Relaxed structures from a DFT study of atomic F adsorbed on Rh(111) precovered with 6.0 N per nm²

They can include metastable forms and reference structures, such as a clean host or a free molecule. Learned potentials proposed many of the starting structures, and made any amorphous part.

A slab (FN6Rh64), relaxed in rev-vdW-DF2 with the first 32 atoms held:
71
Lattice="10.7803 0 0 -5.3901 9.336 0 0 0 22.5" pbc="T T F"
Rh 0 1.556 6
Rh 2.695 1.556 6
Rh 5.39 1.556 6
Rh 8.085 1.556 6
Rh -1.347 3.89 6
Rh 1.347 3.89 6
Rh 4.043 3.89 6
Rh 6.738 3.89 6
Rh -2.695 6.224 6
Rh 0 6.224 6
Rh 2.695 6.224 6
Rh 5.39 6.224 6
Rh -4.043 8.558 6
Rh -1.348 8.558 6
Rh 1.348 8.558 6
Rh 4.043 8.558 6
Rh 1.347 0.778 8.2
Rh 4.043 0.778 8.2
Rh 6.738 0.778 8.2
Rh 9.433 0.778 8.2
Rh 0 3.112 8.2
Rh 2.695 3.112 8.2
Rh 5.39 3.112 8.2
Rh 8.085 3.112 8.2
Rh -1.347 5.446 8.2
Rh 1.347 5.446 8.2
Rh 4.043 5.446 8.2
Rh 6.738 5.446 8.2
Rh -2.695 7.78 8.2
Rh 0 7.78 8.2
Rh 2.695 7.78 8.2
Rh 5.39 7.78 8.2
Rh 9.422 2.331 10.333
Rh 5.387 4.679 10.327
Rh -1.35 7.002 10.331
Rh 4.048 6.995 10.332
Rh -2.699 9.335 10.332
Rh 0 0.002 10.372
Rh 1.344 2.348 10.392
Rh 4.049 2.329 10.37
Rh 6.734 2.338 10.376
Rh -2.689 4.666 10.37
Rh 0.015 4.659 10.392
Rh 2.706 4.674 10.381
Rh -4.037 7.004 10.418
Rh 1.348 7.009 10.36
Rh -0.018 9.324 10.359
Rh 2.697 9.331 10.382
Rh 5.41 1.522 12.633
Rh 0 1.56 12.596
Rh 2.695 1.627 12.6
Rh 4.04 3.841 12.609
Rh -1.341 3.904 12.6
Rh 1.408 3.93 12.615
Rh 6.755 3.915 12.594
Rh -2.676 6.178 12.611
Rh 0.053 6.202 12.601
Rh 2.649 6.24 12.608
Rh -4.075 8.599 12.604
Rh 1.323 8.582 12.632
Rh 4.071 8.575 12.604
Rh 5.392 6.23 12.726
Rh -1.385 8.542 12.712
Rh 8.06 1.544 12.806
N 2.585 0.108 13.697
N -1.26 2.397 13.713
N 5.403 4.533 13.714
N -1.316 6.872 13.703
N 3.918 7.09 13.709
N 6.639 0.714 13.826
F 1.325 3.918 14.551

A slab (FN6Rh64), relaxed in rev-vdW-DF2 with the first 32 atoms held:
71
Lattice="10.7803 0 0 -5.3901 9.336 0 0 0 22.5" pbc="T T F"
Rh 0 1.556 6
Rh 2.695 1.556 6
Rh 5.39 1.556 6
Rh 8.085 1.556 6
Rh -1.347 3.89 6
Rh 1.347 3.89 6
Rh 4.043 3.89 6
Rh 6.738 3.89 6
Rh -2.695 6.224 6
Rh 0 6.224 6
Rh 2.695 6.224 6
Rh 5.39 6.224 6
Rh -4.043 8.558 6
Rh -1.348 8.558 6
Rh 1.348 8.558 6
Rh 4.043 8.558 6
Rh 1.347 0.778 8.2
Rh 4.043 0.778 8.2
Rh 6.738 0.778 8.2
Rh 9.433 0.778 8.2
Rh 0 3.112 8.2
Rh 2.695 3.112 8.2
Rh 5.39 3.112 8.2
Rh 8.085 3.112 8.2
Rh -1.347 5.446 8.2
Rh 1.347 5.446 8.2
Rh 4.043 5.446 8.2
Rh 6.738 5.446 8.2
Rh -2.695 7.78 8.2
Rh 0 7.78 8.2
Rh 2.695 7.78 8.2
Rh 5.39 7.78 8.2
Rh -0.006 0.018 10.326
Rh 4.051 2.327 10.333
Rh 2.695 4.668 10.339
Rh 5.392 4.655 10.342
Rh -1.354 6.999 10.332
Rh 2.696 0.008 10.367
Rh 8.098 0.01 10.369
Rh 6.737 2.324 10.387
Rh 9.424 2.332 10.351
Rh 1.334 2.356 10.445
Rh -0.002 4.673 10.356
Rh 8.081 4.664 10.368
Rh -4.047 7.013 10.379
Rh 1.345 7.013 10.356
Rh 4.032 7.004 10.39
Rh 0.002 9.333 10.372
Rh 1.362 3.962 12.547
Rh 2.69 1.548 12.611
Rh 4.026 3.922 12.559
Rh -1.313 3.952 12.574
Rh 6.739 3.971 12.626
Rh 2.714 6.239 12.578
Rh 0.031 6.256 12.573
Rh 4.059 8.483 12.61
Rh -4.021 8.595 12.585
Rh -1.367 8.565 12.589
Rh 1.413 8.57 12.625
Rh -0.001 1.572 12.724
Rh 5.367 6.192 12.652
Rh 5.399 1.557 12.772
Rh 8.052 1.61 12.812
Rh -2.716 6.232 12.804
N 3.935 2.44 13.696
N -1.244 7.076 13.714
N 5.398 9.205 13.706
N 6.728 0.66 13.836
N -1.336 2.535 13.753
N 6.631 5.423 13.831
F 1.872 5.141 14.259

A slab (FN6Rh64), relaxed in rev-vdW-DF2 with the first 32 atoms held:
71
Lattice="10.7803 0 0 -5.3901 9.336 0 0 0 22.5" pbc="T T F"
Rh 0 1.556 6
Rh 2.695 1.556 6
Rh 5.39 1.556 6
Rh 8.085 1.556 6
Rh -1.347 3.89 6
Rh 1.347 3.89 6
Rh 4.043 3.89 6
Rh 6.738 3.89 6
Rh -2.695 6.224 6
Rh 0 6.224 6
Rh 2.695 6.224 6
Rh 5.39 6.224 6
Rh -4.043 8.558 6
Rh -1.348 8.558 6
Rh 1.348 8.558 6
Rh 4.043 8.558 6
Rh 1.347 0.778 8.2
Rh 4.043 0.778 8.2
Rh 6.738 0.778 8.2
Rh 9.433 0.778 8.2
Rh 0 3.112 8.2
Rh 2.695 3.112 8.2
Rh 5.39 3.112 8.2
Rh 8.085 3.112 8.2
Rh -1.347 5.446 8.2
Rh 1.347 5.446 8.2
Rh 4.043 5.446 8.2
Rh 6.738 5.446 8.2
Rh -2.695 7.78 8.2
Rh 0 7.78 8.2
Rh 2.695 7.78 8.2
Rh 5.39 7.78 8.2
Rh 5.384 0.001 10.33
Rh -1.341 2.354 10.336
Rh 5.387 4.657 10.332
Rh -4.035 6.992 10.345
Rh 4.047 6.995 10.328
Rh 8.088 0.021 10.369
Rh 1.34 2.341 10.361
Rh 4.042 2.325 10.376
Rh 6.741 2.351 10.373
Rh -2.685 4.665 10.392
Rh 0 4.659 10.354
Rh 2.693 4.683 10.436
Rh -1.351 7 10.369
Rh 1.342 6.999 10.35
Rh -2.695 9.334 10.364
Rh 5.365 9.334 10.395
Rh 2.721 6.329 12.53
Rh -0.005 1.499 12.607
Rh 2.633 1.598 12.627
Rh 5.425 1.57 12.594
Rh 8.063 1.559 12.584
Rh 6.764 3.917 12.597
Rh -2.69 6.281 12.634
Rh 0.033 6.282 12.572
Rh 5.393 6.256 12.557
Rh 4.086 8.506 12.561
Rh 1.368 8.563 12.572
Rh -1.328 3.912 12.734
Rh -4.056 8.587 12.656
Rh 1.396 3.939 12.804
Rh 4.055 3.874 12.806
Rh -1.373 8.588 12.786
N 5.497 0.073 13.708
N 9.414 2.198 13.696
N 5.499 4.78 13.701
N 0.011 4.868 13.757
N -2.79 7.768 13.808
N 2.708 3.001 13.857
F 3.243 7.448 14.271

A slab (FN6Rh64), relaxed in rev-vdW-DF2 with the first 32 atoms held:
71
Lattice="10.7803 0 0 -5.3901 9.336 0 0 0 22.5" pbc="T T F"
Rh 0 1.556 6
Rh 2.695 1.556 6
Rh 5.39 1.556 6
Rh 8.085 1.556 6
Rh -1.347 3.89 6
Rh 1.347 3.89 6
Rh 4.043 3.89 6
Rh 6.738 3.89 6
Rh -2.695 6.224 6
Rh 0 6.224 6
Rh 2.695 6.224 6
Rh 5.39 6.224 6
Rh -4.043 8.558 6
Rh -1.348 8.558 6
Rh 1.348 8.558 6
Rh 4.043 8.558 6
Rh 1.347 0.778 8.2
Rh 4.043 0.778 8.2
Rh 6.738 0.778 8.2
Rh 9.433 0.778 8.2
Rh 0 3.112 8.2
Rh 2.695 3.112 8.2
Rh 5.39 3.112 8.2
Rh 8.085 3.112 8.2
Rh -1.347 5.446 8.2
Rh 1.347 5.446 8.2
Rh 4.043 5.446 8.2
Rh 6.738 5.446 8.2
Rh -2.695 7.78 8.2
Rh 0 7.78 8.2
Rh 2.695 7.78 8.2
Rh 5.39 7.78 8.2
Rh 5.394 0.002 10.339
Rh 6.73 2.328 10.325
Rh 0.008 4.665 10.325
Rh 2.692 4.674 10.332
Rh -4.045 7.01 10.323
Rh 5.386 9.333 10.336
Rh 2.685 0.009 10.414
Rh 8.072 0.009 10.38
Rh -1.342 2.336 10.375
Rh 1.362 2.335 10.416
Rh 4.037 2.324 10.41
Rh -2.693 4.668 10.377
Rh 5.388 4.661 10.374
Rh -1.349 7.006 10.371
Rh 1.346 6.987 10.381
Rh 4.062 7.007 10.385
Rh -0.016 1.588 12.599
Rh 2.692 1.556 12.59
Rh 8.098 1.584 12.605
Rh -1.363 3.886 12.606
Rh 4.069 3.889 12.593
Rh 6.743 3.911 12.6
Rh -2.687 6.218 12.602
Rh -0.027 6.228 12.608
Rh 5.399 6.195 12.613
Rh 2.742 6.273 12.626
Rh -1.376 8.523 12.599
Rh 1.355 8.493 12.629
Rh 3.97 8.578 12.626
Rh 5.401 1.552 12.725
Rh 1.347 3.897 12.717
Rh -4.053 8.554 12.719
N 10.659 0.086 13.701
N 6.837 2.42 13.727
N -0.12 4.724 13.728
N 2.822 4.728 13.703
N 6.746 6.877 13.729
N -0.032 9.201 13.7
F 2.679 1.557 14.521

A slab (FN6Rh64), relaxed in rev-vdW-DF2 with the first 32 atoms held:
71
Lattice="10.7803 0 0 -5.3901 9.336 0 0 0 22.5" pbc="T T F"
Rh 0 1.556 6
Rh 2.695 1.556 6
Rh 5.39 1.556 6
Rh 8.085 1.556 6
Rh -1.347 3.89 6
Rh 1.347 3.89 6
Rh 4.043 3.89 6
Rh 6.738 3.89 6
Rh -2.695 6.224 6
Rh 0 6.224 6
Rh 2.695 6.224 6
Rh 5.39 6.224 6
Rh -4.043 8.558 6
Rh -1.348 8.558 6
Rh 1.348 8.558 6
Rh 4.043 8.558 6
Rh 1.347 0.778 8.2
Rh 4.043 0.778 8.2
Rh 6.738 0.778 8.2
Rh 9.433 0.778 8.2
Rh 0 3.112 8.2
Rh 2.695 3.112 8.2
Rh 5.39 3.112 8.2
Rh 8.085 3.112 8.2
Rh -1.347 5.446 8.2
Rh 1.347 5.446 8.2
Rh 4.043 5.446 8.2
Rh 6.738 5.446 8.2
Rh -2.695 7.78 8.2
Rh 0 7.78 8.2
Rh 2.695 7.78 8.2
Rh 5.39 7.78 8.2
Rh -1.332 2.338 10.349
Rh 1.348 2.342 10.315
Rh 5.394 4.667 10.347
Rh 4.038 7.002 10.338
Rh -0.012 9.335 10.332
Rh 2.69 0.003 10.375
Rh 8.079 -0.001 10.373
Rh 4.046 2.332 10.367
Rh 6.747 2.326 10.383
Rh 0.007 4.673 10.372
Rh 2.712 4.673 10.386
Rh 8.081 4.665 10.358
Rh -1.336 6.998 10.391
Rh 1.337 7.01 10.381
Rh 6.72 6.987 10.362
Rh -5.382 9.33 10.369
Rh 0.015 1.527 12.597
Rh 2.703 1.604 12.59
Rh 5.37 1.565 12.59
Rh 1.343 3.938 12.607
Rh 4.059 3.863 12.602
Rh -1.362 3.954 12.63
Rh 0.028 6.162 12.598
Rh -2.681 6.275 12.636
Rh 2.625 6.256 12.605
Rh -4.031 8.54 12.63
Rh 1.365 8.586 12.593
Rh 4.042 8.657 12.605
Rh 8.144 1.581 12.652
Rh 5.353 6.224 12.7
Rh 6.778 3.882 12.77
Rh -1.372 8.568 12.802
N 5.485 0.071 13.709
N 1.351 2.354 13.66
N 3.906 7.124 13.67
N 8.222 3.084 13.801
N 5.313 4.598 13.761
N -2.799 7.744 13.816
F -0.01 6.204 14.536

A slab (FN6Rh64), relaxed in rev-vdW-DF2 with the first 32 atoms held:
71
Lattice="10.7803 0 0 -5.3901 9.336 0 0 0 22.5" pbc="T T F"
Rh 0 1.556 6
Rh 2.695 1.556 6
Rh 5.39 1.556 6
Rh 8.085 1.556 6
Rh -1.347 3.89 6
Rh 1.347 3.89 6
Rh 4.043 3.89 6
Rh 6.738 3.89 6
Rh -2.695 6.224 6
Rh 0 6.224 6
Rh 2.695 6.224 6
Rh 5.39 6.224 6
Rh -4.043 8.558 6
Rh -1.348 8.558 6
Rh 1.348 8.558 6
Rh 4.043 8.558 6
Rh 1.347 0.778 8.2
Rh 4.043 0.778 8.2
Rh 6.738 0.778 8.2
Rh 9.433 0.778 8.2
Rh 0 3.112 8.2
Rh 2.695 3.112 8.2
Rh 5.39 3.112 8.2
Rh 8.085 3.112 8.2
Rh -1.347 5.446 8.2
Rh 1.347 5.446 8.2
Rh 4.043 5.446 8.2
Rh 6.738 5.446 8.2
Rh -2.695 7.78 8.2
Rh 0 7.78 8.2
Rh 2.695 7.78 8.2
Rh 5.39 7.78 8.2
Rh 8.073 0 10.332
Rh 4.042 2.328 10.33
Rh -2.688 4.665 10.334
Rh 2.691 4.663 10.344
Rh -0.002 0.014 10.366
Rh 2.701 -0.001 10.356
Rh 5.376 0.008 10.4
Rh -1.345 2.33 10.373
Rh 1.363 2.325 10.36
Rh 6.742 2.336 10.366
Rh -0.006 4.662 10.359
Rh 5.399 4.679 10.383
Rh -1.35 6.993 10.37
Rh 1.351 7.013 10.356
Rh 4.044 7.012 10.369
Rh 6.73 6.998 10.383
Rh 2.708 6.168 12.516
Rh 0.016 1.617 12.633
Rh 5.402 1.638 12.604
Rh 8.055 1.567 12.592
Rh 1.321 3.945 12.634
Rh 6.73 3.89 12.597
Rh 4.032 3.982 12.577
Rh -2.729 6.24 12.585
Rh 0.059 6.278 12.622
Rh 5.325 6.284 12.597
Rh -4.125 8.535 12.587
Rh 4.059 8.568 12.599
Rh 2.725 1.554 12.713
Rh -1.323 3.906 12.776
Rh -1.375 8.519 12.802
Rh 1.333 8.577 12.787
N 8.193 0.084 13.716
N 4.127 2.479 13.692
N 7.985 4.744 13.696
N -2.872 9.28 13.739
N 0.101 3.102 13.814
N 0.002 7.686 13.85
F 5.234 6.204 14.536

A slab (N6Rh64), relaxed in rev-vdW-DF2 with the first 32 atoms held:
70
Lattice="10.7803 0 0 -5.3901 9.336 0 0 0 22.5" pbc="T T F"
Rh 0 1.556 6
Rh 2.695 1.556 6
Rh 5.39 1.556 6
Rh 8.085 1.556 6
Rh -1.347 3.89 6
Rh 1.347 3.89 6
Rh 4.043 3.89 6
Rh 6.738 3.89 6
Rh -2.695 6.224 6
Rh 0 6.224 6
Rh 2.695 6.224 6
Rh 5.39 6.224 6
Rh -4.043 8.558 6
Rh -1.348 8.558 6
Rh 1.348 8.558 6
Rh 4.043 8.558 6
Rh 1.347 0.778 8.2
Rh 4.043 0.778 8.2
Rh 6.738 0.778 8.2
Rh 9.433 0.778 8.2
Rh 0 3.112 8.2
Rh 2.695 3.112 8.2
Rh 5.39 3.112 8.2
Rh 8.085 3.112 8.2
Rh -1.347 5.446 8.2
Rh 1.347 5.446 8.2
Rh 4.043 5.446 8.2
Rh 6.738 5.446 8.2
Rh -2.695 7.78 8.2
Rh 0 7.78 8.2
Rh 2.695 7.78 8.2
Rh 5.39 7.78 8.2
Rh 5.379 0 10.334
Rh 1.349 2.339 10.317
Rh 5.394 4.667 10.348
Rh 4.041 7.001 10.34
Rh 2.69 0.005 10.379
Rh 8.079 0 10.377
Rh -1.335 2.335 10.351
Rh 4.047 2.332 10.369
Rh 6.746 2.327 10.385
Rh 0.004 4.666 10.355
Rh 2.712 4.671 10.389
Rh 8.08 4.666 10.359
Rh -1.345 7.007 10.376
Rh 1.347 7.018 10.362
Rh 6.718 6.986 10.366
Rh -5.381 9.33 10.373
Rh 0.027 6.159 12.536
Rh 0.017 1.528 12.601
Rh 2.699 1.609 12.597
Rh 5.366 1.556 12.597
Rh 1.336 3.947 12.616
Rh 4.058 3.862 12.601
Rh -1.356 3.961 12.635
Rh -2.664 6.279 12.64
Rh 2.611 6.254 12.614
Rh -4.024 8.537 12.633
Rh 1.359 8.576 12.6
Rh 4.039 8.656 12.605
Rh 8.147 1.587 12.653
Rh 5.35 6.226 12.705
Rh 6.78 3.881 12.773
Rh -1.363 8.557 12.817
N 5.492 0.068 13.729
N 1.347 2.36 13.671
N 3.898 7.125 13.674
N 8.228 3.09 13.806
N 5.313 4.598 13.759
N -2.796 7.741 13.831
